Relaxed structures from a DFT study of these cases:
- the reaction Ga* + F* + Hacac(g) → Ga(acac)* + HF(g) at a top Ga atom (originally bonded to 5 F) on amorphous GaF3
- the reaction Ga(acac)* + 2 F* → Ga vacancy + GaF2(acac)(g) at a top Ga atom (originally bonded to 5 F) on amorphous GaF3
- the reaction Ga* + 3 F* → Ga vacancy + GaF3(g) at a top Ga atom (originally bonded to 5 F) on amorphous GaF3
- the reaction Ga* + 3 F* + Hacac(g) → Ga vacancy + GaF2(acac)(g) + HF(g) at a top Ga atom (originally bonded to 5 F) on amorphous GaF3
- the vacancy left by removing a top Ga atom (originally bonded to 5 F) and 3 F on amorphous GaF3
- the reaction Ga* + F* + Sn(acac)2(g) → Ga(acac)* + SnF(acac)(g) at a top Ga atom (originally bonded to 5 F) on amorphous GaF3
- the reaction Ga* + 3 F* + Sn(acac)2(g) → Ga vacancy + GaF2(acac)(g) + SnF(acac)(g) at a top Ga atom (originally bonded to 5 F) on amorphous GaF3
- a top Ga atom (originally bonded to 5 F) carrying 1 acac (the surface has 1 F fewer) on amorphous GaF3

They can include metastable forms and reference structures, such as a clean host or a free molecule. Learned potentials proposed many of the starting structures, and made any amorphous part.

A slab (C5F71Ga24H7O2), relaxed in r2SCAN+rVV10 with the first 37 atoms held:
109
Lattice="11.8 0 0 0 11.8 0 0 0 30" pbc="T T F"
F 5.499 10.3 6
F 2.721 4.565 6.251
F 8.123 4.655 6.911
F 0.906 1.278 6.956
F 5.497 5.391 7.026
F 10.036 0.454 7.3
F 3.39 7.111 7.346
F 7.75 7.463 7.412
Ga 3.699 5.171 7.524
F 10.577 3.028 7.555
Ga 5.578 10.918 7.602
F 7.37 11.511 7.599
F 5.22 0.968 7.843
Ga 7.06 5.948 7.872
F 0.721 6.88 7.936
F 3.733 10.646 8.024
Ga 11.488 1.407 8.189
F 8.195 2.291 8.338
F 4.308 3.477 8.263
Ga 9.163 3.945 8.331
F 10.085 5.64 8.307
F 1.759 9.291 8.547
Ga 8.721 0.465 8.625
Ga 2.305 7.481 8.839
F 2.752 1.047 8.898
F 10.232 8.165 8.928
F 5.935 9.578 8.884
F 2.911 5.622 9.138
F 5.808 6.727 9.138
F 9.158 10.447 9.086
Ga 2.246 11.035 9.052
F 0.512 11.544 9.05
Ga 4.396 1.905 9.258
F 7.716 4.903 9.253
Ga 11.276 6.661 9.362
F 0.51 2.511 9.515
F 10.194 1.097 9.606
F 3.764 8.145 9.845
F 0.305 5.088 9.874
F 9.918 3.693 10.004
F 4.698 0.158 10.158
F 7.665 0.395 10.185
F 5.965 2.262 10.213
F 1.034 7.484 10.231
Ga 5.646 8.214 10.242
F 7.625 8.211 10.327
Ga 9.275 9.067 10.264
F 3.501 2.809 10.626
F 2.714 10.664 10.817
Ga 11.573 3.596 10.872
F 10.139 6.711 10.931
F 10.885 9.194 11.194
F 8.064 3.053 11.436
F 5.239 9.615 11.4
F 1.567 1.143 11.619
Ga 7.066 1.451 11.606
F 5.967 4.653 11.552
F 1.44 3.826 11.728
F 3.071 5.946 11.775
F 5.484 7.132 11.783
F 8.727 10.061 11.775
Ga 4.336 11.215 11.834
F 11.061 2.15 11.911
Ga 2.713 2.582 12.31
F 10.82 4.58 12.274
F 11.183 11.395 12.281
F 6.076 11.79 12.269
F 3.847 1.094 12.6
F 8.428 5.565 12.597
F 8.556 0.875 12.65
Ga 4.793 5.534 12.657
F 0.3 6.794 12.651
Ga 7.398 4.049 12.897
Ga 10.244 6.259 12.889
Ga 10.255 9.874 12.94
Ga 0.288 1.052 13.025
F 6.244 2.483 12.953
F 3.838 3.853 13.07
F 2.281 8.288 13.116
F 9.657 8.099 13.168
Ga 2.036 6.435 13.254
F 3.564 10.431 13.325
F 1.545 2.294 13.768
F 6.173 5.052 13.926
F 0.062 9.396 13.85
F 3.899 6.46 13.978
F 1.354 11.595 14
F 8.45 3.077 14.112
Ga 1.89 9.83 14.091
F 10.786 1.337 14.3
F 9.493 10.877 14.29
F 1.571 5.252 14.423
Ga 8.898 1.079 14.496
F 10.249 5.935 14.602
O 7.145 0.509 14.861
H 4.575 1.054 14.901
F 2.318 9.481 15.726
H 4.884 11.327 15.712
C 5.003 0.609 15.803
C 6.453 0.945 15.855
O 9.266 1.532 16.278
H 4.463 0.964 16.677
C 6.986 1.666 16.923
C 8.347 1.904 17.1
H 6.307 2.012 17.689
H 9.282 3.575 17.971
C 8.853 2.625 18.301
H 9.664 2.053 18.754
H 8.072 2.814 19.032

A slab (C5F71Ga24H7O2), relaxed in r2SCAN+rVV10 with the first 37 atoms held:
109
Lattice="11.8 0 0 0 11.8 0 0 0 30" pbc="T T F"
F 5.499 10.3 6
F 2.721 4.565 6.251
F 8.123 4.655 6.911
F 0.906 1.278 6.956
F 5.497 5.391 7.026
F 10.036 0.454 7.3
F 3.39 7.111 7.346
F 7.75 7.463 7.412
Ga 3.699 5.171 7.524
F 10.577 3.028 7.555
Ga 5.578 10.918 7.602
F 7.37 11.511 7.599
F 5.22 0.968 7.843
Ga 7.06 5.948 7.872
F 0.721 6.88 7.936
F 3.733 10.646 8.024
Ga 11.488 1.407 8.189
F 8.195 2.291 8.338
F 4.308 3.477 8.263
Ga 9.163 3.945 8.331
F 10.085 5.64 8.307
F 1.759 9.291 8.547
Ga 8.721 0.465 8.625
Ga 2.305 7.481 8.839
F 2.752 1.047 8.898
F 10.232 8.165 8.928
F 5.935 9.578 8.884
F 2.911 5.622 9.138
F 5.808 6.727 9.138
F 9.158 10.447 9.086
Ga 2.246 11.035 9.052
F 0.512 11.544 9.05
Ga 4.396 1.905 9.258
F 7.716 4.903 9.253
Ga 11.276 6.661 9.362
F 0.51 2.511 9.515
F 10.194 1.097 9.606
F 3.763 8.143 9.845
F 0.306 5.089 9.876
F 9.919 3.695 10.004
F 4.694 0.161 10.159
F 7.667 0.395 10.186
F 5.969 2.262 10.211
F 1.034 7.486 10.23
Ga 5.645 8.214 10.243
F 7.624 8.21 10.326
Ga 9.273 9.067 10.263
F 3.506 2.798 10.635
F 2.712 10.665 10.816
Ga 11.576 3.596 10.871
F 10.139 6.706 10.931
F 10.884 9.195 11.194
F 5.229 9.614 11.401
F 8.073 3.051 11.451
F 1.568 1.135 11.634
Ga 7.066 1.45 11.605
F 5.973 4.653 11.556
F 1.444 3.82 11.727
F 3.074 5.948 11.777
F 5.486 7.132 11.784
F 8.723 10.059 11.773
Ga 4.329 11.219 11.834
F 11.061 2.146 11.903
Ga 2.713 2.575 12.32
F 10.826 4.576 12.278
F 11.181 11.395 12.289
F 6.074 11.786 12.261
F 3.848 1.09 12.623
F 8.436 5.55 12.619
F 0.308 6.789 12.645
F 8.55 0.873 12.654
Ga 4.795 5.53 12.656
Ga 7.399 4.039 12.911
Ga 10.253 6.256 12.89
Ga 10.251 9.871 12.939
Ga 0.277 1.057 13.034
F 6.244 2.483 12.951
F 3.837 3.853 13.07
F 2.283 8.283 13.143
F 9.656 8.094 13.162
Ga 2.04 6.43 13.258
F 3.545 10.43 13.319
F 1.535 2.299 13.774
F 0.06 9.388 13.85
F 6.175 5.047 13.93
F 3.905 6.454 13.981
F 1.333 11.599 14.021
F 8.443 3.051 14.146
Ga 1.879 9.835 14.1
F 10.763 1.367 14.293
F 9.494 10.864 14.29
F 1.574 5.249 14.429
Ga 8.877 1.089 14.503
F 10.271 5.946 14.606
O 7.12 0.504 14.818
H 4.554 0.696 15.199
H 5.05 10.84 15.506
F 2.32 9.504 15.736
C 5.096 0.057 15.901
C 6.519 0.497 15.953
O 9.286 1.335 16.316
H 4.613 0.086 16.873
C 7.118 0.853 17.162
C 8.451 1.235 17.29
H 6.516 0.808 18.056
C 9.027 1.566 18.625
H 9.335 2.614 18.627
H 9.93 0.972 18.78
H 8.322 1.392 19.434

A slab (C5F71Ga24H7O2), relaxed in r2SCAN+rVV10 with the first 37 atoms held:
109
Lattice="11.8 0 0 0 11.8 0 0 0 30" pbc="T T F"
F 5.499 10.3 6
F 2.721 4.565 6.251
F 8.123 4.655 6.911
F 0.906 1.278 6.956
F 5.497 5.391 7.026
F 10.036 0.454 7.3
F 3.39 7.111 7.346
F 7.75 7.463 7.412
Ga 3.699 5.171 7.524
F 10.577 3.028 7.555
Ga 5.578 10.918 7.602
F 7.37 11.511 7.599
F 5.22 0.968 7.843
Ga 7.06 5.948 7.872
F 0.721 6.88 7.936
F 3.733 10.646 8.024
Ga 11.488 1.407 8.189
F 8.195 2.291 8.338
F 4.308 3.477 8.263
Ga 9.163 3.945 8.331
F 10.085 5.64 8.307
F 1.759 9.291 8.547
Ga 8.721 0.465 8.625
Ga 2.305 7.481 8.839
F 2.752 1.047 8.898
F 10.232 8.165 8.928
F 5.935 9.578 8.884
F 2.911 5.622 9.138
F 5.808 6.727 9.138
F 9.158 10.447 9.086
Ga 2.246 11.035 9.052
F 0.512 11.544 9.05
Ga 4.396 1.905 9.258
F 7.716 4.903 9.253
Ga 11.276 6.661 9.362
F 0.51 2.511 9.515
F 10.194 1.097 9.606
F 3.763 8.144 9.845
F 0.305 5.089 9.875
F 9.919 3.694 10.004
F 4.695 0.16 10.159
F 7.666 0.395 10.185
F 5.967 2.262 10.212
F 1.034 7.485 10.231
Ga 5.646 8.214 10.242
F 7.624 8.211 10.327
Ga 9.275 9.067 10.264
F 3.504 2.804 10.63
F 2.713 10.664 10.817
Ga 11.574 3.596 10.871
F 10.139 6.709 10.931
F 10.885 9.194 11.193
F 8.067 3.052 11.444
F 5.234 9.615 11.4
F 1.568 1.139 11.626
Ga 7.066 1.451 11.606
F 5.969 4.652 11.553
F 1.442 3.823 11.727
F 3.071 5.947 11.775
F 5.484 7.132 11.783
F 8.726 10.062 11.774
Ga 4.333 11.217 11.834
F 11.061 2.149 11.908
Ga 2.713 2.579 12.314
F 10.823 4.579 12.275
F 11.183 11.394 12.284
F 6.075 11.788 12.265
F 3.847 1.093 12.612
F 8.431 5.557 12.608
F 0.304 6.792 12.646
F 8.554 0.875 12.651
Ga 4.793 5.533 12.655
Ga 7.397 4.044 12.904
Ga 10.248 6.259 12.888
Ga 10.254 9.873 12.94
Ga 0.284 1.054 13.029
F 6.243 2.482 12.953
F 3.837 3.854 13.07
F 2.282 8.286 13.126
F 9.656 8.098 13.163
Ga 2.037 6.434 13.256
F 3.557 10.431 13.323
F 1.541 2.296 13.771
F 6.174 5.052 13.926
F 0.061 9.393 13.85
F 3.901 6.457 13.979
F 1.346 11.597 14.009
F 8.443 3.064 14.13
Ga 1.885 9.832 14.094
F 10.777 1.349 14.297
F 9.496 10.872 14.289
F 1.572 5.252 14.426
Ga 8.889 1.085 14.498
F 10.263 5.943 14.601
O 7.137 0.498 14.839
H 4.556 0.955 15.027
H 4.936 11.144 15.614
F 2.321 9.49 15.729
C 5.027 0.407 15.847
C 6.469 0.777 15.902
O 9.271 1.455 16.296
H 4.507 0.621 16.776
C 7.017 1.369 17.04
C 8.372 1.657 17.194
H 6.358 1.575 17.869
H 9.277 3.236 18.257
C 8.894 2.234 18.465
H 9.74 1.638 18.811
H 8.133 2.289 19.239

A slab (C5F71Ga24H7O2), relaxed in r2SCAN+rVV10 with the first 37 atoms held:
109
Lattice="11.8 0 0 0 11.8 0 0 0 30" pbc="T T F"
F 5.499 10.3 6
F 2.721 4.565 6.251
F 8.123 4.655 6.911
F 0.906 1.278 6.956
F 5.497 5.391 7.026
F 10.036 0.454 7.3
F 3.39 7.111 7.346
F 7.75 7.463 7.412
Ga 3.699 5.171 7.524
F 10.577 3.028 7.555
Ga 5.578 10.918 7.602
F 7.37 11.511 7.599
F 5.22 0.968 7.843
Ga 7.06 5.948 7.872
F 0.721 6.88 7.936
F 3.733 10.646 8.024
Ga 11.488 1.407 8.189
F 8.195 2.291 8.338
F 4.308 3.477 8.263
Ga 9.163 3.945 8.331
F 10.085 5.64 8.307
F 1.759 9.291 8.547
Ga 8.721 0.465 8.625
Ga 2.305 7.481 8.839
F 2.752 1.047 8.898
F 10.232 8.165 8.928
F 5.935 9.578 8.884
F 2.911 5.622 9.138
F 5.808 6.727 9.138
F 9.158 10.447 9.086
Ga 2.246 11.035 9.052
F 0.512 11.544 9.05
Ga 4.396 1.905 9.258
F 7.716 4.903 9.253
Ga 11.276 6.661 9.362
F 0.51 2.511 9.515
F 10.194 1.097 9.606
F 3.763 8.169 9.827
F 0.279 5.077 9.882
F 9.927 3.668 9.996
F 4.725 0.201 10.216
F 7.684 0.417 10.214
F 5.972 2.295 10.241
F 1.016 7.478 10.223
Ga 5.632 8.238 10.231
Ga 9.257 9.049 10.245
F 7.619 8.179 10.308
F 3.507 2.802 10.626
F 2.752 10.674 10.804
Ga 11.574 3.571 10.893
F 10.11 6.702 10.895
F 5.563 4.738 11.235
F 10.894 9.126 11.166
F 8.036 3.119 11.326
F 5.358 9.69 11.355
F 1.533 1.195 11.491
Ga 7.068 1.478 11.611
F 1.422 3.812 11.722
F 8.734 10.035 11.749
F 2.835 6.11 11.83
F 5.407 7.168 11.755
Ga 4.326 11.198 11.891
F 11.05 2.158 12.015
F 10.774 4.594 12.249
F 10.992 11.388 12.184
Ga 2.667 2.566 12.305
Ga 7.036 4.344 12.291
F 8.296 5.625 12.294
F 6.076 0.11 12.365
F 3.813 1.099 12.623
Ga 4.469 5.66 12.57
F 8.549 0.997 12.703
F 2.167 8.537 12.704
Ga 10.179 6.259 12.833
F 0.134 6.933 12.791
Ga 0.309 0.902 12.933
Ga 10.309 9.763 12.883
F 6.416 2.685 12.979
F 3.803 3.879 13.011
F 9.549 8.053 13.123
F 3.807 10.339 13.394
F 1.476 11.34 13.413
Ga 1.902 6.761 13.496
F 6.042 5.224 13.599
F 1.514 2.146 13.748
F 3.839 6.652 13.979
F 11.754 9.452 13.974
F 1.587 5.168 14.152
Ga 1.929 9.663 14.19
F 9.399 10.653 14.261
F 10.884 0.924 14.379
Ga 8.984 0.686 14.487
F 9.849 5.779 14.484
F 1.753 7.907 14.979
O 7.339 0.081 15.133
H 4.539 0.361 15.1
O 8.943 2.336 15.326
H 8.411 4.849 15.741
F 2.356 10.384 15.717
C 6.484 0.812 15.769
C 5.156 0.183 15.987
C 7.932 2.8 16.002
H 5.248 10.904 16.088
C 6.745 2.109 16.214
C 8.141 4.163 16.548
H 4.632 0.608 16.839
H 5.964 2.615 16.762
H 7.27 4.525 17.086
H 9.011 4.148 17.21
